Relaxed structures from a DFT study of C on As's site at the Ga core of the 30° Shockley partial in GaAs (F-43m)

They can include metastable forms and reference structures, such as a clean host or a free molecule. Learned potentials proposed many of the starting structures, and made any amorphous part.

The defect in the dipole's cell (As287CGa288, charge -1), relaxed in r2SCAN:
576
Lattice="21.4436 -19.6645 0.9696 20.3312 19.6645 -0.8532 0 0 16.0337" pbc="T T T"
As 12.492 9.425 -0.364
Ga 28.728 10.215 -0.289
As 17.195 6.141 -0.183
As 24.154 6.12 -0.151
Ga 26.463 6.931 -0.205
As 19.489 9.397 -0.163
As 26.429 9.384 -0.209
Ga 21.807 10.207 -0.157
Ga 14.822 10.252 -0.243
As 14.84 12.719 -0.228
Ga 24.116 13.476 -0.15
As 21.916 2.851 -0.069
Ga 17.262 3.689 -0.116
Ga 24.224 3.666 -0.096
Ga 19.518 6.945 -0.15
As 21.806 12.662 -0.122
Ga 17.181 13.501 -0.137
As 24.137 15.931 -0.076
Ga 22.033 0.398 0.047
As 17.252 15.951 -0.05
Ga 19.576 16.784 -0.023
As 12.969 -0.454 0.142
Ga 15.215 0.418 0.054
Ga 26.868 -2.857 0.236
Ga 12.988 -2.917 0.287
As 29.295 -6.932 0.401
As 31.645 -3.583 0.392
Ga 10.731 -6.309 0.468
Ga 31.623 -6.053 0.496
As 10.758 -3.898 0.475
As 8.394 -7.014 0.594
Ga 6.1 -2.903 0.719
Ga 34 -2.783 0.863
As 6.137 -0.427 0.859
Ga 3.897 0.442 0.965
As 41.175 -0.415 1.077
As 34.148 -0.341 1.149
Ga 38.861 0.411 1.112
As 4.215 2.885 1.202
Ga 6.576 3.689 1.266
Ga 34.495 3.693 1.445
As 6.633 6.147 1.368
As 34.527 6.151 1.517
Ga 8.978 6.937 1.556
Ga 11.326 10.266 1.618
As 11.426 2.814 1.683
As 32.188 2.972 1.668
As 13.687 6.141 1.721
Ga 29.918 6.976 1.662
As 29.896 9.421 1.69
As 9.581 -0.621 1.766
Ga 13.742 3.684 1.798
Ga 27.692 3.667 1.844
As 27.627 6.126 1.789
Ga 16.014 6.963 1.803
As 15.994 9.422 1.778
As 22.963 9.388 1.844
Ga 18.324 10.222 1.837
Ga 25.274 10.199 1.804
As 25.264 12.651 1.835
As 18.433 2.862 1.913
As 25.389 2.852 1.91
Ga 20.749 3.672 1.923
As 20.681 6.125 1.864
Ga 22.996 6.935 1.854
As 18.335 12.676 1.87
Ga 20.655 13.492 1.89
As 23.229 -0.42 2.049
As 30.035 -0.419 1.963
Ga 25.536 0.398 2.008
As 20.707 15.948 1.974
Ga 23.021 16.775 1.956
As 16.279 -0.412 2.115
Ga 11.764 0.399 2.075
Ga 18.579 0.412 2.072
As 18.708 -16.794 2.189
Ga 21.022 -15.966 2.165
As 21.097 -13.509 2.246
As 21.044 -3.686 2.191
Ga 16.41 -2.867 2.217
Ga 23.359 -2.872 2.193
Ga 16.49 -12.687 2.299
Ga 23.416 -12.688 2.258
As 16.499 -10.232 2.33
As 23.445 -10.231 2.288
Ga 18.806 -9.413 2.287
Ga 25.77 -9.414 2.331
As 18.788 -6.957 2.272
As 25.765 -6.958 2.307
Ga 21.1 -6.14 2.256
As 14.117 -3.705 2.307
As 28.053 -3.681 2.287
Ga 30.379 -2.827 2.321
Ga 32.182 0.619 2.343
Ga 14.157 -6.161 2.351
Ga 28.092 -6.134 2.378
Ga 9.557 -3.012 2.408
As 30.447 -10.253 2.484
Ga 11.878 -9.447 2.466
As 11.863 -7.002 2.495
As 32.791 -6.927 2.536
Ga 7.236 -6.206 2.615
As 7.252 -3.759 2.669
Ga 7.488 0.415 2.748
Ga 35.132 -6.133 2.754
As 35.183 -3.681 2.845
Ga 37.538 -2.888 2.931
As 2.811 -0.422 2.966
Ga 0.518 0.419 3.016
As 37.771 -0.436 3.126
Ga 35.484 0.366 3.162
As 7.792 2.829 3.259
As 35.608 2.849 3.435
Ga 33.388 6.962 3.546
Ga 10.166 3.592 3.608
As 10.161 6.078 3.594
Ga 31.091 3.832 3.681
As 31.055 6.248 3.675
Ga 12.49 6.942 3.7
As 12.492 9.415 3.651
Ga 28.743 10.211 3.716
As 14.926 2.861 3.847
As 28.844 2.854 3.842
As 17.186 6.139 3.827
Ga 26.472 6.94 3.799
As 19.488 9.399 3.844
As 26.436 9.393 3.797
Ga 14.825 10.234 3.777
As 14.842 12.694 3.806
As 21.922 2.853 3.936
Ga 17.253 3.683 3.896
Ga 24.228 3.666 3.91
As 24.164 6.121 3.855
Ga 19.512 6.944 3.86
Ga 21.807 10.212 3.851
As 21.813 12.67 3.883
Ga 17.175 13.495 3.88
Ga 24.128 13.487 3.856
As 24.179 15.948 3.929
Ga 22.07 0.401 4.045
Ga 28.921 0.373 3.99
As 17.228 15.948 3.971
Ga 19.554 16.776 3.992
As 19.772 -0.416 4.066
As 26.632 -0.425 4.064
Ga 15.059 0.415 4.088
As 22.17 -16.785 4.165
Ga 17.567 -15.974 4.217
Ga 24.5 -15.955 4.18
As 17.578 -3.691 4.218
As 24.532 -3.693 4.222
Ga 19.881 -2.869 4.186
As 12.734 -0.433 4.198
As 17.633 -13.512 4.291
As 24.577 -13.499 4.266
Ga 19.941 -12.69 4.26
Ga 26.909 -12.684 4.331
As 19.961 -10.231 4.29
Ga 15.349 -9.422 4.347
Ga 22.277 -9.413 4.288
As 15.328 -6.97 4.339
As 22.264 -6.957 4.271
Ga 17.631 -6.145 4.279
Ga 24.585 -6.145 4.296
Ga 12.941 -2.884 4.3
Ga 26.854 -2.869 4.257
As 13.053 -10.26 4.431
As 26.947 -10.222 4.351
As 29.298 -6.93 4.41
As 31.66 -3.58 4.406
Ga 29.282 -9.401 4.46
Ga 10.674 -6.148 4.487
Ga 31.63 -6.059 4.504
As 10.639 -3.666 4.5
As 8.387 -7.002 4.603
Ga 6.167 -2.903 4.721
As 6.4 -0.437 4.816
Ga 32.264 0.633 4.834
Ga 34.042 -2.835 4.86
Ga 4.066 0.416 4.936
As 41.138 -0.423 5.12
As 34.398 -0.425 5.246
Ga 38.848 0.414 5.188
As 4.238 2.873 5.2
Ga 6.588 3.679 5.259
As 6.642 6.14 5.365
Ga 34.512 3.732 5.475
As 34.536 6.177 5.538
As 32.229 2.957 5.63
Ga 8.982 6.937 5.558
Ga 11.326 10.269 5.627
As 11.384 2.791 5.715
As 13.675 6.124 5.737
Ga 29.914 6.988 5.711
As 29.895 9.428 5.714
Ga 13.722 3.659 5.817
Ga 27.679 3.675 5.831
As 27.623 6.132 5.8
Ga 16.007 6.953 5.818
As 15.991 9.413 5.798
As 22.962 9.385 5.85
Ga 18.323 10.216 5.846
Ga 25.273 10.193 5.813
As 25.258 12.644 5.847
As 18.44 2.862 5.917
As 25.381 2.851 5.923
Ga 20.754 3.671 5.929
As 20.684 6.124 5.869
Ga 22.999 6.932 5.859
As 18.338 12.671 5.88
Ga 20.658 13.491 5.897
As 30.255 -0.352 5.957
Ga 18.599 0.411 6.044
As 20.712 15.947 5.974
Ga 23.027 16.782 5.951
As 16.306 -0.418 6.062
As 23.2 -0.423 6.081
Ga 25.494 0.397 6.058
As 18.704 -16.788 6.214
Ga 21.019 -15.96 6.183
As 21.041 -3.687 6.207
Ga 16.412 -2.873 6.21
Ga 23.355 -2.874 6.208
As 21.095 -13.503 6.258
Ga 16.502 -12.677 6.314
Ga 23.413 -12.678 6.269
As 16.502 -10.225 6.345
As 23.447 -10.222 6.297
Ga 18.809 -9.409 6.301
Ga 25.774 -9.405 6.343
As 18.787 -6.955 6.288
As 25.775 -6.947 6.315
Ga 14.162 -6.167 6.345
Ga 21.098 -6.14 6.27
As 14.12 -3.712 6.284
As 28.079 -3.658 6.293
Ga 30.41 -2.785 6.334
Ga 11.624 0.388 6.271
Ga 11.884 -9.462 6.438
As 11.868 -7.015 6.435
Ga 28.106 -6.118 6.388
As 30.449 -10.253 6.491
As 32.788 -6.923 6.552
Ga 7.23 -6.221 6.632
Ga 9.523 -3.009 6.623
As 7.226 -3.778 6.713
Ga 35.129 -6.132 6.782
As 35.168 -3.68 6.89
As 2.848 -0.414 6.917
Ga 7.345 0.436 6.944
Ga 37.52 -2.879 6.96
Ga 0.549 0.419 6.998
As 37.707 -0.422 7.195
As 9.513 -0.614 7.251
Ga 35.413 0.425 7.35
As 7.754 2.857 7.286
As 35.594 2.887 7.479
Ga 10.145 3.612 7.63
As 10.153 6.092 7.606
Ga 33.381 6.969 7.571
Ga 31.101 3.701 7.682
As 31.078 6.159 7.68
Ga 12.487 6.95 7.711
As 12.492 9.425 7.662
Ga 28.73 10.21 7.732
As 28.82 2.879 7.844
As 17.195 6.141 7.835
Ga 26.465 6.929 7.814
As 26.429 9.382 7.807
Ga 14.823 10.249 7.794
As 14.841 12.714 7.835
Ga 29.025 0.436 7.935
As 14.948 2.858 7.853
As 21.918 2.851 7.949
Ga 17.262 3.689 7.9
Ga 24.226 3.665 7.924
As 24.156 6.119 7.867
Ga 19.518 6.945 7.866
As 19.489 9.398 7.853
Ga 21.807 10.207 7.858
As 21.806 12.662 7.892
Ga 17.181 13.499 7.887
Ga 24.115 13.476 7.865
As 24.137 15.931 7.938
As 26.717 -0.41 8.044
As 17.247 15.95 7.975
Ga 19.573 16.782 7.999
As 19.731 -0.413 8.086
Ga 15.215 0.418 8.07
Ga 22.038 0.398 8.071
As 22.179 -16.785 8.171
Ga 17.568 -15.97 8.246
Ga 24.509 -15.956 8.181
As 17.562 -3.686 8.229
As 24.546 -3.682 8.229
Ga 19.867 -2.866 8.197
As 12.969 -0.455 8.158
As 17.634 -13.509 8.308
As 24.581 -13.5 8.267
Ga 19.943 -12.687 8.274
Ga 26.916 -12.691 8.333
As 19.966 -10.229 8.3
Ga 22.282 -9.409 8.299
As 22.272 -6.953 8.28
Ga 17.618 -6.142 8.29
Ga 24.594 -6.137 8.304
Ga 12.988 -2.918 8.303
Ga 26.871 -2.858 8.263
As 13.032 -10.239 8.447
As 26.95 -10.227 8.358
Ga 15.337 -9.421 8.36
As 15.312 -6.965 8.351
As 29.296 -6.928 8.422
As 31.645 -3.572 8.429
Ga 29.282 -9.4 8.468
Ga 10.732 -6.311 8.483
Ga 31.625 -6.047 8.518
As 10.758 -3.899 8.49
As 8.395 -7.017 8.612
Ga 6.099 -2.903 8.734
Ga 34.01 -2.796 8.904
As 6.136 -0.427 8.873
Ga 3.896 0.444 8.979
As 41.183 -0.418 9.127
Ga 38.873 0.408 9.206
As 4.216 2.887 9.218
As 34.222 -0.381 9.35
Ga 6.577 3.693 9.282
As 6.635 6.151 9.385
Ga 34.498 3.7 9.547
As 34.53 6.155 9.558
Ga 8.98 6.945 9.574
Ga 11.329 10.285 9.639
As 11.426 2.814 9.699
As 32.197 2.956 9.7
As 13.688 6.14 9.739
Ga 29.922 6.969 9.698
As 29.897 9.415 9.713
As 9.58 -0.621 9.778
Ga 13.742 3.683 9.815
As 27.628 6.127 9.81
Ga 16.016 6.959 9.824
As 15.998 9.416 9.805
Ga 25.274 10.198 9.82
As 18.434 2.861 9.929
As 25.391 2.851 9.933
Ga 20.749 3.672 9.939
Ga 27.692 3.669 9.875
As 20.681 6.125 9.88
Ga 22.996 6.935 9.871
As 22.963 9.388 9.859
Ga 18.327 10.22 9.855
As 18.34 12.673 9.89
As 25.264 12.651 9.85
Ga 20.659 13.489 9.908
As 30.072 -0.399 9.997
Ga 25.551 0.398 10.046
As 20.71 15.943 9.99
Ga 23.024 16.774 9.972
As 16.278 -0.413 10.131
As 23.239 -0.418 10.074
Ga 11.763 0.399 10.091
Ga 18.578 0.411 10.088
As 18.712 -16.793 10.231
Ga 21.025 -15.964 10.194
As 21.045 -3.684 10.209
Ga 16.409 -2.867 10.234
Ga 23.361 -2.87 10.212
As 21.099 -13.507 10.268
Ga 16.494 -12.685 10.332
Ga 23.419 -12.685 10.278
As 23.448 -10.227 10.306
Ga 18.807 -9.411 10.307
As 18.789 -6.956 10.291
As 25.772 -6.952 10.325
Ga 21.101 -6.138 10.275
As 14.117 -3.705 10.323
As 28.066 -3.668 10.307
As 16.501 -10.23 10.351
Ga 25.773 -9.408 10.35
Ga 14.156 -6.161 10.367
Ga 28.099 -6.12 10.4
Ga 9.557 -3.011 10.422
Ga 30.398 -2.809 10.38
Ga 32.224 0.615 10.421
As 30.452 -10.242 10.502
Ga 11.878 -9.449 10.479
As 11.862 -7.003 10.509
As 32.796 -6.903 10.56
Ga 7.236 -6.206 10.63
As 7.251 -3.759 10.684
Ga 35.125 -6.073 10.807
Ga 7.49 0.416 10.761
As 35.16 -3.608 10.939
Ga 37.53 -2.879 10.955
As 2.828 -0.424 10.988
Ga 0.541 0.418 11.048
As 37.711 -0.429 11.199
As 7.793 2.831 11.274
Ga 35.367 0.254 11.55
As 35.595 2.798 11.517
Ga 10.167 3.595 11.624
As 10.163 6.081 11.61
Ga 33.38 6.979 11.571
Ga 31.111 3.793 11.729
As 31.063 6.22 11.704
Ga 12.491 6.946 11.716
As 12.494 9.421 11.666
Ga 28.742 10.214 11.734
As 17.189 6.134 11.844
Ga 26.47 6.941 11.819
As 26.435 9.395 11.814
Ga 14.824 10.243 11.796
As 14.846 12.706 11.826
As 14.926 2.859 11.863
As 28.85 2.856 11.868
Ga 17.254 3.679 11.913
Ga 24.227 3.667 11.929
As 24.162 6.122 11.872
Ga 19.514 6.942 11.876
As 19.491 9.397 11.861
Ga 21.809 10.211 11.868
As 21.817 12.668 11.9
Ga 17.182 13.5 11.898
Ga 24.131 13.486 11.873
As 24.181 15.946 11.945
Ga 28.985 0.38 12.044
As 21.921 2.853 11.953
As 17.233 15.947 11.987
Ga 19.559 16.77 12.009
As 19.771 -0.415 12.082
As 26.678 -0.415 12.095
Ga 15.057 0.414 12.104
Ga 22.069 0.402 12.063
As 22.18 -16.784 12.187
Ga 24.507 -15.95 12.199
As 17.578 -3.69 12.234
As 24.537 -3.688 12.239
Ga 19.88 -2.868 12.203
As 12.732 -0.433 12.214
Ga 17.547 -15.997 12.26
As 17.629 -13.527 12.318
As 24.584 -13.493 12.284
Ga 19.936 -12.695 12.28
Ga 26.916 -12.673 12.348
As 19.961 -10.234 12.308
Ga 22.277 -9.413 12.306
As 22.266 -6.956 12.288
Ga 17.63 -6.143 12.296
Ga 24.588 -6.142 12.312
Ga 12.94 -2.884 12.316
Ga 26.859 -2.863 12.275
As 13.048 -10.248 12.45
As 26.959 -10.209 12.368
Ga 15.348 -9.419 12.366
As 15.327 -6.967 12.356
As 29.324 -6.896 12.426
As 31.746 -3.482 12.428
Ga 29.295 -9.374 12.476
Ga 10.672 -6.146 12.502
Ga 31.659 -5.975 12.518
As 10.637 -3.664 12.515
As 8.386 -7 12.619
Ga 6.169 -2.903 12.737
As 6.412 -0.437 12.833
Ga 34.139 -2.399 12.948
Ga 32.576 0.494 12.893
Ga 4.083 0.417 12.953
As 41.156 -0.431 13.141
C 34.369 -0.391 13.215
Ga 38.862 0.385 13.212
As 4.245 2.875 13.217
Ga 6.593 3.682 13.275
As 6.646 6.145 13.381
Ga 34.511 3.777 13.507
As 32.272 2.88 13.648
As 34.531 6.209 13.56
Ga 8.986 6.945 13.573
Ga 11.329 10.286 13.638
As 11.384 2.791 13.731
Ga 29.913 6.988 13.724
As 29.893 9.429 13.729
Ga 13.722 3.659 13.833
As 13.676 6.123 13.751
As 27.621 6.133 13.817
Ga 16.008 6.949 13.832
As 15.995 9.408 13.808
Ga 25.272 10.194 13.83
As 18.439 2.861 13.935
As 25.38 2.852 13.94
Ga 20.753 3.672 13.946
Ga 27.679 3.676 13.851
As 20.683 6.124 13.887
Ga 22.997 6.933 13.876
As 22.962 9.386 13.867
Ga 18.325 10.215 13.862
As 25.259 12.645 13.865
As 18.343 12.668 13.895
Ga 20.663 13.488 13.914
As 30.37 -0.332 13.986
As 20.717 15.943 13.991
Ga 23.031 16.78 13.967
As 16.303 -0.418 14.078
As 23.202 -0.422 14.094
Ga 18.597 0.411 14.06
Ga 25.498 0.397 14.068
As 18.717 -16.809 14.234
Ga 21.021 -15.962 14.201
As 21.041 -3.685 14.223
Ga 16.411 -2.872 14.227
Ga 23.355 -2.873 14.223
As 21.096 -13.505 14.275
Ga 16.501 -12.67 14.333
Ga 23.414 -12.677 14.286
As 23.449 -10.221 14.313
Ga 18.81 -9.406 14.318
As 18.788 -6.953 14.304
As 25.779 -6.944 14.331
Ga 21.099 -6.139 14.286
As 14.119 -3.71 14.301
As 28.084 -3.653 14.307
Ga 30.411 -2.767 14.324
Ga 11.624 0.388 14.289
As 16.504 -10.219 14.363
Ga 25.775 -9.402 14.359
Ga 14.161 -6.164 14.361
Ga 28.11 -6.111 14.399
As 30.454 -10.243 14.505
Ga 11.878 -9.452 14.455
As 11.866 -7.008 14.451
As 32.79 -6.901 14.557
Ga 7.23 -6.218 14.649
Ga 9.524 -3.009 14.641
As 7.226 -3.776 14.731
Ga 35.114 -6.069 14.765
As 35.17 -3.6 14.874
As 2.866 -0.417 14.931
Ga 35.205 0.28 14.937
Ga 37.533 -2.858 14.973
Ga 0.571 0.417 15.005
Ga 7.348 0.437 14.963
As 37.613 -0.405 15.162
As 9.515 -0.614 15.273
As 7.755 2.857 15.303
As 35.572 2.782 15.439
Ga 10.146 3.613 15.646
As 10.153 6.093 15.621
Ga 33.37 6.99 15.583
Ga 31.116 3.687 15.661
As 31.077 6.152 15.685
Ga 12.487 6.95 15.723
Ga 29.041 0.424 15.913
As 14.948 2.858 15.87
As 28.829 2.873 15.854
As 26.722 -0.409 16.049
As 19.728 -0.413 16.101
As 22.188 -16.787 16.185
Ga 17.529 -16.004 16.239
Ga 24.514 -15.956 16.197
As 17.561 -3.685 16.245
As 24.545 -3.684 16.244
Ga 19.867 -2.866 16.213
As 17.624 -13.532 16.318
As 24.583 -13.5 16.283
Ga 19.931 -12.698 16.287
Ga 26.917 -12.692 16.349
As 19.962 -10.237 16.315
Ga 22.278 -9.414 16.315
As 22.271 -6.957 16.295
Ga 17.618 -6.14 16.306
Ga 24.593 -6.139 16.318
As 26.95 -10.228 16.373
Ga 15.336 -9.416 16.375
As 15.312 -6.962 16.368
As 13.027 -10.223 16.463
Ga 29.282 -9.402 16.483
